Relaxed surfaces of Y3Ir2Si3 (Cmcm)

Miller indices refer to the conventional cell with roughly a = 4.2 Å, b = 10.7 Å, c = 13.7 Å. A slab's termination, or an adsorbate's site, needn't be the most stable one. Unless it was free, the lattice is the bulk crystal's, which may come from another functional.

A (010) slab (8 Ir, 12 Si and 12 Y atoms), relaxed in r2SCAN:
32
Lattice="4.1857 0 0 0 13.6279 0 0 0 24.3234" pbc="T T F"
Y 0 1.511 7.644
Y 0 5.303 7.644
Si 2.093 7.282 8.064
Si 2.093 13.16 8.064
Y 2.093 10.221 8.341
Si 2.093 3.407 8.573
Ir 0 7.889 9.126
Ir 0 12.553 9.126
Ir 2.093 1.131 9.923
Ir 2.093 5.683 9.923
Si 0 10.221 10.334
Y 0 3.407 10.578
Si 0 0.53 10.955
Si 0 6.284 10.955
Y 2.093 8.397 11.314
Y 2.093 12.044 11.314
Y 2.093 1.583 13.009
Y 2.093 5.231 13.009
Si 0 7.344 13.369
Si 0 13.098 13.369
Y 0 10.221 13.746
Si 0 3.407 13.989
Ir 2.093 7.945 14.4
Ir 2.093 12.497 14.4
Ir 0 1.075 15.198
Ir 0 5.739 15.198
Si 2.093 10.221 15.751
Y 2.093 3.407 15.983
Si 2.093 0.468 16.26
Si 2.093 6.346 16.26
Y 0 8.325 16.68
Y 0 12.116 16.68

A (010) slab with C added as an adsorbate (1 C, 16 Ir, 24 Si and 24 Y atoms), relaxed in r2SCAN with the first 32 atoms held:
65
Lattice="8.3715 0 0 0 13.6279 0 0 0 24.3234" pbc="T T F"
Y 0 1.511 6.394
Y 4.186 1.511 6.394
Y 0 5.303 6.394
Y 4.186 5.303 6.394
Si 2.093 7.282 6.814
Si 6.279 7.282 6.814
Si 2.093 13.16 6.814
Si 6.279 13.16 6.814
Y 2.093 10.221 7.091
Y 6.279 10.221 7.091
Si 2.093 3.407 7.323
Si 6.279 3.407 7.323
Ir 0 7.889 7.876
Ir 4.186 7.889 7.876
Ir 0 12.553 7.876
Ir 4.186 12.553 7.876
Ir 2.093 1.131 8.673
Ir 6.279 1.131 8.673
Ir 2.093 5.683 8.673
Ir 6.279 5.683 8.673
Si 0 10.221 9.084
Si 4.186 10.221 9.084
Y 0 3.407 9.328
Y 4.186 3.407 9.328
Si 0 0.53 9.705
Si 4.186 0.53 9.705
Si 0 6.284 9.705
Si 4.186 6.284 9.705
Y 2.093 8.397 10.064
Y 6.279 8.397 10.064
Y 2.093 12.044 10.064
Y 6.279 12.044 10.064
Y 2.093 1.595 11.774
Y 6.278 1.592 11.768
Y 2.093 5.22 11.774
Y 6.279 5.223 11.768
Si 4.195 7.319 12.133
Si 8.362 7.319 12.133
Si 4.195 13.124 12.133
Si 8.362 13.124 12.132
Y 4.359 10.221 12.446
Y 8.199 10.221 12.446
Si 4.193 3.407 12.783
Si 8.364 3.407 12.784
Ir 2.092 7.983 13.08
Ir 2.092 12.458 13.079
Ir 6.279 7.956 13.154
Ir 6.279 12.486 13.154
Ir 4.2 1.073 13.971
Ir 8.357 1.073 13.97
Ir 4.2 5.742 13.971
Ir 8.357 5.742 13.971
Si 2.094 10.221 14.158
Si 6.279 10.222 14.625
Y 2.093 3.407 14.77
Y 6.279 3.408 14.775
Si 6.279 0.401 15.018
Si 2.093 0.484 14.952
Si 2.093 6.33 14.953
Si 6.279 6.414 15.019
Y 0.227 8.464 15.538
Y 3.961 8.463 15.536
Y 0.227 11.979 15.537
Y 3.96 11.979 15.535
C 2.09 10.222 16.009

A (010) slab with O added as an adsorbate (16 Ir, 1 O, 24 Si and 24 Y atoms), relaxed in r2SCAN with the first 32 atoms held:
65
Lattice="8.3715 0 0 0 13.6279 0 0 0 24.3234" pbc="T T F"
Y 0 1.511 6.394
Y 4.186 1.511 6.394
Y 0 5.303 6.394
Y 4.186 5.303 6.394
Si 2.093 7.282 6.814
Si 6.279 7.282 6.814
Si 2.093 13.16 6.814
Si 6.279 13.16 6.814
Y 2.093 10.221 7.091
Y 6.279 10.221 7.091
Si 2.093 3.407 7.323
Si 6.279 3.407 7.323
Ir 0 7.889 7.876
Ir 4.186 7.889 7.876
Ir 0 12.553 7.876
Ir 4.186 12.553 7.876
Ir 2.093 1.131 8.673
Ir 6.279 1.131 8.673
Ir 2.093 5.683 8.673
Ir 6.279 5.683 8.673
Si 0 10.221 9.084
Si 4.186 10.221 9.084
Y 0 3.407 9.328
Y 4.186 3.407 9.328
Si 0 0.53 9.705
Si 4.186 0.53 9.705
Si 0 6.284 9.705
Si 4.186 6.284 9.705
Y 2.093 8.397 10.064
Y 6.279 8.397 10.064
Y 2.093 12.044 10.064
Y 6.279 12.044 10.064
Y 2.093 5.235 11.747
Y 6.279 5.236 11.746
Y 2.093 1.578 11.765
Y 6.279 1.58 11.751
Si 0.013 7.325 12.132
Si 4.173 7.325 12.132
Si 0.002 13.098 12.129
Si 4.184 13.098 12.129
Y 0.028 10.204 12.521
Y 4.158 10.204 12.521
Si 0 3.419 12.737
Si 4.185 3.419 12.737
Ir 6.279 7.98 13.068
Ir 6.279 12.502 13.143
Ir 2.093 7.953 13.156
Ir 2.093 12.488 13.151
Ir 4.191 1.074 13.948
Ir 8.366 1.074 13.948
Ir 0 5.746 13.979
Ir 4.186 5.746 13.979
Si 6.279 10.279 14.463
Si 2.093 10.198 14.557
Y 2.093 3.448 14.736
Y 6.279 3.368 14.72
Si 6.279 0.445 15.025
Si 2.093 0.486 15.008
Si 6.279 6.294 14.954
Si 2.093 6.424 15.061
Y 4.311 8.303 15.549
Y 8.246 8.303 15.549
Y 0.011 12.133 15.455
Y 4.175 12.133 15.455
O 6.279 7.377 16.274
